Relaxed structures: Fm-3m Pt(110) on C2/m Ti8Se3(001)

8 cells of Pt(110) on 2 of Ti8Se3(001), with [1-1-1] along [010]; the film is strained by +2.2% and −2.6% in the plane and +0.7% along its normal. The learned potential PET-MAD placed the film on the substrate, for up to three pairs of terminations. DFT then relaxed up to 6 Å on each side of the interface, with the rest of the substrate held and the rest of the film rigid, and the same atoms of each slab alone.

The interface (Pt72Se24Ti64), relaxed in r2SCAN+rVV10:
160
Lattice="-6.8573 0 0 1.7143 -12.7163 0 0 0 43.2" pbc="T T F"
Se -5.147 -5.374 7.591
Se -1.718 -5.374 7.591
Se -3.429 -8.649 7.845
Se -0.001 -8.649 7.845
Ti -3.432 -3.486 7.833
Ti -0.003 -3.486 7.833
Ti -3.423 -11.079 8.458
Ti 0.005 -11.079 8.458
Ti -5.147 -1.3 8.524
Ti -1.718 -1.3 8.524
Ti -3.432 -6.448 9.236
Ti -0.003 -6.448 9.236
Ti -5.141 -9.188 9.679
Ti -1.713 -9.188 9.679
Ti -5.145 -4.157 9.919
Ti -1.717 -4.157 9.919
Ti -5.142 -12.397 10.122
Ti -1.713 -12.397 10.122
Se -3.43 -2.309 10.155
Se -0.002 -2.309 10.155
Se -3.429 -8.161 11.354
Se 0 -8.161 11.354
Ti -3.426 -10.87 11.461
Ti 0.003 -10.87 11.461
Ti -5.145 -6.324 11.626
Ti -1.717 -6.324 11.626
Ti -5.145 -1.31 11.843
Ti -1.716 -1.31 11.843
Ti -3.431 -4.091 12.193
Ti -0.002 -4.091 12.193
Ti -5.143 -9.192 12.893
Ti -1.714 -9.192 12.893
Ti -5.143 -12.105 13.28
Ti -1.714 -12.105 13.28
Se -3.429 -1.99 13.66
Se 0 -1.99 13.66
Se -5.143 -5.017 13.913
Se -1.714 -5.017 13.913
Ti -3.429 -7.012 13.983
Ti 0 -7.012 13.983
Ti -3.429 -10.351 14.823
Ti 0 -10.351 14.823
Se -5.143 -8.44 15.397
Se -1.714 -8.44 15.397
Ti -5.143 -1.1 15.428
Ti -1.714 -1.1 15.428
Ti -3.429 -3.789 15.495
Ti 0 -3.789 15.495
Se -5.143 -11.902 15.985
Se -1.714 -11.902 15.985
Ti -5.143 -5.94 16.392
Ti -1.714 -5.94 16.392
Ti -3.429 -8.091 17.312
Ti 0 -8.091 17.312
Ti -5.143 -3.339 17.598
Ti -1.714 -3.339 17.598
Ti -3.429 -1.088 17.799
Ti 0 -1.088 17.799
Ti 0.008 -11.459 17.927
Ti -3.435 -11.438 17.917
Ti -0.016 -5.49 18.385
Se -5.165 -9.567 18.628
Se -1.69 -9.576 18.648
Ti -3.431 -5.622 18.579
Se -3.428 -3.104 19.49
Se 0.017 -3.075 19.469
Ti -5.438 -7.21 19.862
Ti -1.544 -7.234 19.917
Ti -5.144 -1.188 20.018
Ti -1.732 -1.235 20.018
Ti -1.65 -11.7 20.144
Ti -5.21 -11.567 20.245
Ti -3.43 -9.341 20.564
Ti -5.13 -4.64 20.648
Ti -1.644 -4.606 20.76
Ti -0.032 -9.42 21.008
Se -0.083 -0.765 21.815
Ti -3.692 -6.814 21.862
Se -3.436 -0.872 21.946
Ti -3.28 -11.703 22.392
Se 0.184 -4.031 22.449
Se -3.396 -4.385 22.622
Ti -2.153 -8.663 23.009
Ti 0.286 -6.715 23
Ti -1.746 -2.501 22.959
Ti -0.132 -11.664 23.063
Ti -4.685 -9.586 23.078
Ti -5.755 -1.789 23.759
Pt -0.01 -9.176 24.041
Pt -2.061 -6.151 24.119
Pt -4.436 -7.382 24.279
Pt -4.667 -12.063 24.525
Pt -2.333 -10.724 24.482
Pt -3.821 -2.873 24.629
Pt 0.376 -4.399 24.778
Pt -1.591 -1.053 24.813
Pt 0.184 -6.874 25.736
Pt -2.168 -8.305 25.804
Pt -0.064 -11.312 25.876
Pt -4.574 -9.73 25.861
Pt -4.05 -0.404 25.9
Pt -4.141 -5.209 25.968
Pt -1.773 -3.603 26.112
Pt -6.324 -1.976 26.123
Pt -4.602 -12.215 27.347
Pt -2.282 -10.656 27.315
Pt 0.082 -9.061 27.334
Pt -4.399 -7.494 27.325
Pt -1.936 -6 27.319
Pt 0.454 -4.425 27.44
Pt -4.075 -2.759 27.43
Pt -1.782 -1.11 27.465
Pt 0.02 -11.436 28.742
Pt -4.484 -9.87 28.743
Pt -2.138 -8.313 28.74
Pt 0.248 -6.754 28.756
Pt -4.191 -5.16 28.781
Pt -1.856 -3.562 28.811
Pt -6.367 -1.934 28.818
Pt -4.048 -0.314 28.75
Pt -4.566 -12.279 30.184
Pt -2.209 -10.69 30.184
Pt 0.149 -9.1 30.184
Pt -4.351 -7.511 30.184
Pt -1.994 -5.921 30.184
Pt 0.363 -4.332 30.184
Pt -4.137 -2.742 30.184
Pt -1.78 -1.153 30.184
Pt 0.042 -11.484 31.554
Pt -4.458 -9.895 31.554
Pt -2.101 -8.305 31.554
Pt 0.256 -6.716 31.554
Pt -4.244 -5.126 31.554
Pt -1.887 -3.537 31.554
Pt -6.387 -1.947 31.554
Pt -4.029 -0.358 31.554
Pt -4.563 -12.279 32.954
Pt -2.206 -10.69 32.954
Pt 0.151 -9.1 32.954
Pt -4.349 -7.51 32.954
Pt -1.992 -5.921 32.954
Pt 0.365 -4.331 32.954
Pt -4.135 -2.742 32.954
Pt -1.778 -1.152 32.954
Pt 0.047 -11.487 34.441
Pt -4.454 -9.897 34.441
Pt -2.096 -8.308 34.441
Pt 0.261 -6.718 34.441
Pt -4.239 -5.129 34.441
Pt -1.882 -3.539 34.441
Pt -6.382 -1.95 34.441
Pt -4.025 -0.36 34.441
Pt -4.56 -12.281 35.65
Pt -2.203 -10.692 35.65
Pt 0.155 -9.102 35.65
Pt -4.346 -7.513 35.65
Pt -1.988 -5.923 35.65
Pt 0.369 -4.334 35.65
Pt -4.131 -2.744 35.65
Pt -1.774 -1.155 35.65

The strained slab of Fm-3m Pt(110) alone (Pt72), relaxed in r2SCAN+rVV10:
72
Lattice="-6.8573 0 0 1.7143 -12.7163 0 0 0 24" pbc="T T F"
Pt -4.592 -12.256 6.562
Pt -2.234 -10.666 6.562
Pt 0.123 -9.076 6.562
Pt -4.377 -7.487 6.562
Pt -2.02 -5.897 6.562
Pt 0.337 -4.308 6.562
Pt -4.163 -2.718 6.562
Pt -1.806 -1.129 6.562
Pt 0.015 -11.461 7.757
Pt -4.485 -9.871 7.757
Pt -2.127 -8.282 7.757
Pt 0.23 -6.692 7.757
Pt -4.27 -5.103 7.757
Pt -1.913 -3.513 7.757
Pt -6.413 -1.924 7.757
Pt -4.056 -0.334 7.757
Pt -4.593 -12.256 9.255
Pt -2.235 -10.666 9.255
Pt 0.122 -9.077 9.255
Pt -4.378 -7.487 9.255
Pt -2.021 -5.898 9.255
Pt 0.336 -4.308 9.255
Pt -4.164 -2.719 9.255
Pt -1.807 -1.129 9.255
Pt 0.014 -11.461 10.601
Pt -4.486 -9.871 10.601
Pt -2.128 -8.282 10.601
Pt 0.229 -6.692 10.601
Pt -4.271 -5.103 10.601
Pt -1.914 -3.513 10.601
Pt -6.414 -1.924 10.601
Pt -4.057 -0.334 10.601
Pt -4.593 -12.256 12.009
Pt -2.236 -10.666 12.009
Pt 0.121 -9.076 12.009
Pt -4.379 -7.487 12.009
Pt -2.022 -5.897 12.009
Pt 0.336 -4.308 12.009
Pt -4.164 -2.718 12.009
Pt -1.807 -1.129 12.009
Pt 0.015 -11.46 13.378
Pt -4.485 -9.871 13.378
Pt -2.128 -8.281 13.378
Pt 0.229 -6.692 13.378
Pt -4.271 -5.102 13.378
Pt -1.914 -3.513 13.378
Pt -6.414 -1.923 13.378
Pt -4.057 -0.334 13.378
Pt -4.591 -12.255 14.779
Pt -2.233 -10.666 14.779
Pt 0.124 -9.076 14.779
Pt -4.376 -7.487 14.779
Pt -2.019 -5.897 14.779
Pt 0.338 -4.308 14.779
Pt -4.162 -2.718 14.779
Pt -1.805 -1.129 14.779
Pt 0.019 -11.463 16.266
Pt -4.481 -9.873 16.266
Pt -2.123 -8.284 16.266
Pt 0.234 -6.694 16.266
Pt -4.266 -5.105 16.266
Pt -1.909 -3.515 16.266
Pt -6.409 -1.926 16.266
Pt -4.052 -0.336 16.266
Pt -4.587 -12.258 17.474
Pt -2.23 -10.668 17.474
Pt 0.127 -9.079 17.474
Pt -4.373 -7.489 17.474
Pt -2.015 -5.899 17.474
Pt 0.342 -4.31 17.474
Pt -4.158 -2.72 17.474
Pt -1.801 -1.131 17.474

The interface (Pt72Se24Ti64), relaxed in r2SCAN+rVV10:
160
Lattice="-6.8573 0 0 1.7143 -12.7163 0 0 0 40.96" pbc="T T F"
Se -3.433 -5.938 6.503
Se -0.004 -5.938 6.503
Ti -5.147 -7.859 6.642
Ti -1.718 -7.859 6.642
Ti -5.15 -1.325 6.806
Ti -1.722 -1.325 6.806
Ti -5.146 -11.745 6.954
Ti -1.717 -11.745 6.954
Se -3.431 -9.738 7.032
Se -0.002 -9.738 7.032
Ti -3.434 -3.561 7.583
Ti -0.006 -3.561 7.583
Ti -5.145 -5.871 8.528
Ti -1.716 -5.871 8.528
Ti -3.428 -1.071 8.879
Ti 0.001 -1.071 8.879
Ti -3.429 -11.517 9.067
Ti -0.001 -11.517 9.067
Ti -5.143 -9.227 9.082
Ti -1.715 -9.227 9.082
Ti -5.143 -3.235 9.659
Ti -1.714 -3.235 9.659
Se -3.429 -7.386 9.762
Se 0 -7.386 9.762
Ti -3.43 -4.958 10.822
Ti -0.001 -4.958 10.822
Se -5.143 -0.797 10.783
Se -1.714 -0.797 10.783
Ti -5.143 -11.641 11.343
Ti -1.714 -11.641 11.343
Ti -3.429 -9.353 11.473
Ti 0 -9.353 11.473
Ti -5.143 -7.101 11.675
Ti -1.714 -7.101 11.675
Ti -3.429 -2.35 11.96
Ti 0 -2.35 11.96
Ti -5.143 -4.501 12.88
Ti -1.714 -4.501 12.88
Se -3.429 -11.255 13.287
Se 0 -11.255 13.287
Ti -5.143 -9.341 13.844
Ti -1.714 -9.341 13.844
Ti -3.429 -6.652 13.777
Ti 0 -6.652 13.777
Se -5.143 -2.001 13.875
Se -1.714 -2.001 13.875
Ti -3.429 -0.09 14.449
Ti 0 -0.09 14.449
Ti -3.429 -3.428 15.289
Ti 0 -3.428 15.289
Se -5.143 -5.423 15.359
Se -1.714 -5.423 15.359
Se -3.429 -8.451 15.612
Se 0 -8.451 15.612
Ti -3.429 -11.052 15.992
Ti 0 -11.052 15.992
Ti -5.143 -1.249 16.378
Ti -1.714 -1.249 16.378
Ti -3.405 -6.35 17.105
Ti 0.003 -6.342 17.156
Ti -5.16 -9.248 17.463
Ti -1.68 -9.241 17.452
Ti -5.126 -4.07 17.606
Ti -1.735 -4.079 17.603
Ti -5.162 -12.246 17.702
Ti -1.7 -12.191 17.886
Se -0.009 -2.22 17.914
Se -3.428 -2.192 17.973
Se -3.423 -8.24 19.058
Se 0.028 -8.155 19.198
Ti -3.588 -10.902 19.373
Ti -5.021 -6.314 19.396
Ti -1.777 -6.302 19.394
Ti 0.167 -10.87 19.51
Ti -5.176 -1.218 19.646
Ti -1.717 -1.122 19.647
Ti -0.023 -4.028 19.798
Ti -3.369 -3.998 19.945
Ti -1.825 -9.033 20.851
Ti -4.93 -8.832 21.123
Ti -1.619 -12.059 21.314
Se -0.059 -2.017 21.289
Se -5.217 -4.899 21.405
Se -3.47 -1.883 21.452
Se -1.464 -5.049 21.618
Pt -3.614 -10.785 22.084
Ti 1.274 -12.396 22.167
Pt 0 -9.931 22.176
Ti -3.409 -6.477 22.167
Pt -2.566 -8.575 23.197
Pt -2.692 -3.736 23.414
Pt -4.838 -0.533 23.354
Pt -0.773 -11.934 23.673
Pt -5.181 -8.342 23.676
Ti -0.455 -6.905 23.667
Pt -0.327 -2.066 23.679
Pt -5.129 -5.478 23.774
Pt 1.562 -12.351 24.803
Pt -3.039 -10.813 24.789
Pt -0.59 -9.312 24.816
Pt -2.762 -6.238 24.753
Pt -0.514 -4.566 24.862
Pt -4.951 -2.978 24.858
Pt -2.641 -1.476 24.958
Pt -5.257 -10.036 26.137
Pt -2.976 -8.509 26.167
Pt -0.55 -6.979 26.188
Pt -0.743 -11.726 26.32
Pt -5.119 -5.393 26.335
Pt -2.759 -3.829 26.284
Pt -0.347 -2.154 26.323
Pt -4.864 -0.558 26.255
Pt -3.033 -10.868 27.599
Pt -0.662 -9.319 27.619
Pt -5.203 -7.767 27.577
Pt -2.862 -6.208 27.623
Pt 1.493 -12.464 27.657
Pt -0.518 -4.596 27.668
Pt -4.98 -2.964 27.673
Pt -2.614 -1.395 27.693
Pt -0.795 -11.715 29.058
Pt -5.295 -10.126 29.058
Pt -2.938 -8.536 29.058
Pt -0.581 -6.947 29.058
Pt -5.081 -5.357 29.058
Pt -2.724 -3.768 29.058
Pt -0.367 -2.178 29.058
Pt -4.867 -0.589 29.058
Pt 1.455 -12.51 30.427
Pt -3.045 -10.92 30.427
Pt -0.687 -9.331 30.427
Pt -5.188 -7.741 30.427
Pt -2.83 -6.152 30.427
Pt -0.473 -4.562 30.427
Pt -4.973 -2.973 30.427
Pt -2.616 -1.383 30.427
Pt -0.793 -11.715 31.827
Pt -5.293 -10.126 31.827
Pt -2.936 -8.536 31.827
Pt -0.578 -6.947 31.827
Pt -5.079 -5.357 31.827
Pt -2.721 -3.767 31.827
Pt -0.364 -2.178 31.827
Pt -4.864 -0.588 31.827
Pt 1.46 -12.512 33.315
Pt -3.04 -10.923 33.315
Pt -0.683 -9.333 33.315
Pt -5.183 -7.744 33.315
Pt -2.826 -6.154 33.315
Pt -0.469 -4.565 33.315
Pt -4.969 -2.975 33.315
Pt -2.612 -1.386 33.315
Pt -0.789 -11.717 34.523
Pt -5.289 -10.128 34.523
Pt -2.932 -8.538 34.523
Pt -0.575 -6.949 34.523
Pt -5.075 -5.359 34.523
Pt -2.718 -3.77 34.523
Pt -0.36 -2.18 34.523
Pt -4.861 -0.591 34.523

The interface (Pt72Se24Ti64), relaxed in r2SCAN+rVV10:
160
Lattice="-6.8573 0 0 1.7143 -12.7163 0 0 0 43.2" pbc="T T F"
Se -3.427 -8.497 7.201
Se 0.001 -8.497 7.201
Ti -3.428 -10.996 7.762
Ti 0.001 -10.996 7.762
Ti -5.146 -1.071 7.909
Ti -1.717 -1.071 7.909
Ti -3.434 -6.457 8.731
Ti -0.005 -6.457 8.731
Ti -5.141 -9.162 9.03
Ti -1.712 -9.162 9.03
Ti -5.147 -4.18 9.168
Ti -1.719 -4.18 9.168
Ti -5.142 -12.363 9.394
Ti -1.714 -12.363 9.394
Se -3.431 -2.292 9.376
Se -0.003 -2.292 9.376
Se -3.427 -8.184 10.726
Se 0.002 -8.184 10.726
Ti -3.426 -10.884 10.766
Ti 0.003 -10.884 10.766
Ti -5.143 -6.319 10.922
Ti -1.714 -6.319 10.922
Ti -5.144 -1.305 11.112
Ti -1.716 -1.305 11.112
Ti -3.429 -4.08 11.428
Ti 0 -4.08 11.428
Ti -5.141 -9.2 12.236
Ti -1.712 -9.2 12.236
Ti -5.143 -12.105 12.571
Ti -1.714 -12.105 12.571
Se -3.429 -1.99 12.95
Se 0 -1.99 12.95
Se -5.143 -5.017 13.203
Se -1.714 -5.017 13.203
Ti -3.429 -7.012 13.273
Ti 0 -7.012 13.273
Ti -3.429 -10.351 14.114
Ti 0 -10.351 14.114
Se -5.143 -8.44 14.688
Se -1.714 -8.44 14.688
Ti -5.143 -1.1 14.718
Ti -1.714 -1.1 14.718
Ti -3.429 -3.789 14.785
Ti 0 -3.789 14.785
Se -5.143 -11.902 15.275
Se -1.714 -11.902 15.275
Ti -5.143 -5.94 15.682
Ti -1.714 -5.94 15.682
Ti -3.429 -8.091 16.602
Ti 0 -8.091 16.602
Ti -5.143 -3.339 16.888
Ti -1.714 -3.339 16.888
Ti -3.429 -1.088 17.09
Ti 0 -1.088 17.09
Ti -3.429 -11.516 17.22
Ti 0 -11.516 17.22
Ti -3.429 -5.524 17.729
Ti 0 -5.524 17.729
Se -5.143 -9.651 17.823
Se -1.714 -9.651 17.823
Se -3.429 -3.047 18.827
Se -0.002 -3.043 18.823
Ti -5.149 -7.212 18.87
Ti -1.717 -7.216 18.885
Ti -5.123 -1.155 19.442
Ti -5.135 -11.663 19.521
Ti -1.678 -11.683 19.471
Ti -1.697 -1.167 19.465
Ti -3.419 -9.406 19.78
Ti 0.001 -9.441 19.792
Ti -1.764 -4.653 20.023
Ti -5.15 -4.642 20.003
Ti 0.032 -6.762 20.829
Ti -3.487 -6.769 20.868
Se -3.401 -0.793 21.388
Se 0.099 -0.794 21.464
Ti -3.35 -11.476 21.767
Se -0.049 -4.231 21.869
Ti -5.173 -9.124 22.02
Ti -1.685 -9.134 22.017
Se -3.515 -4.309 22.009
Ti 0.034 -11.672 22.1
Ti -1.746 -5.782 23.113
Se -3.407 -7.713 23.206
Se -0.055 -7.638 23.206
Ti -1.274 -2.283 23.745
Pt -1.804 -11.1 23.766
Ti -5.453 -5.168 23.814
Pt -4.505 -10.619 24.044
Ti -5.547 -0.448 23.956
Pt 0.454 -12.487 24.589
Pt -5.715 -2.902 24.855
Pt -3.389 -1.452 24.902
Pt -3.398 -6.162 25.102
Pt -1.073 -4.524 25.09
Pt -5.734 -7.785 25.239
Pt -1.551 -11.668 26.329
Pt 0.869 -10.228 26.298
Pt -3.511 -8.744 26.292
Pt -1.062 -2.06 26.312
Pt -5.619 -0.482 26.345
Pt -1.177 -7.024 26.444
Pt -5.711 -5.327 26.391
Pt -3.403 -3.736 26.351
Pt -1.329 -9.376 27.706
Pt 0.741 -12.496 27.763
Pt -3.731 -10.932 27.754
Pt -3.447 -6.164 27.805
Pt -1.123 -4.54 27.821
Pt -5.65 -2.953 27.78
Pt -3.314 -1.371 27.783
Pt -5.782 -7.789 27.862
Pt -1.477 -11.708 29.155
Pt 0.895 -10.157 29.161
Pt -3.554 -8.566 29.157
Pt -1.228 -6.977 29.193
Pt -5.727 -5.364 29.18
Pt -3.387 -3.761 29.175
Pt -1.032 -2.164 29.154
Pt -5.543 -0.585 29.163
Pt 0.794 -12.519 30.586
Pt -3.706 -10.929 30.586
Pt -1.349 -9.34 30.586
Pt 1.009 -7.75 30.586
Pt -3.492 -6.16 30.586
Pt -1.134 -4.571 30.586
Pt -5.634 -2.981 30.586
Pt -3.277 -1.392 30.586
Pt -1.455 -11.724 31.956
Pt 0.902 -10.134 31.956
Pt -3.598 -8.545 31.956
Pt -1.241 -6.955 31.956
Pt -5.741 -5.365 31.956
Pt -3.384 -3.776 31.956
Pt -1.026 -2.186 31.956
Pt -5.527 -0.597 31.956
Pt 0.797 -12.518 33.356
Pt -3.703 -10.929 33.356
Pt -1.346 -9.339 33.356
Pt 1.011 -7.75 33.356
Pt -3.489 -6.16 33.356
Pt -1.132 -4.571 33.356
Pt -5.632 -2.981 33.356
Pt -3.275 -1.392 33.356
Pt -1.451 -11.726 34.843
Pt 0.907 -10.137 34.843
Pt -3.594 -8.547 34.843
Pt -1.236 -6.957 34.843
Pt -5.736 -5.368 34.843
Pt -3.379 -3.779 34.843
Pt -1.022 -2.189 34.843
Pt -5.522 -0.599 34.843
Pt 0.8 -12.521 36.052
Pt -3.7 -10.931 36.052
Pt -1.343 -9.342 36.052
Pt 1.015 -7.752 36.052
Pt -3.485 -6.162 36.052
Pt -1.128 -4.573 36.052
Pt -5.628 -2.983 36.052
Pt -3.271 -1.394 36.052
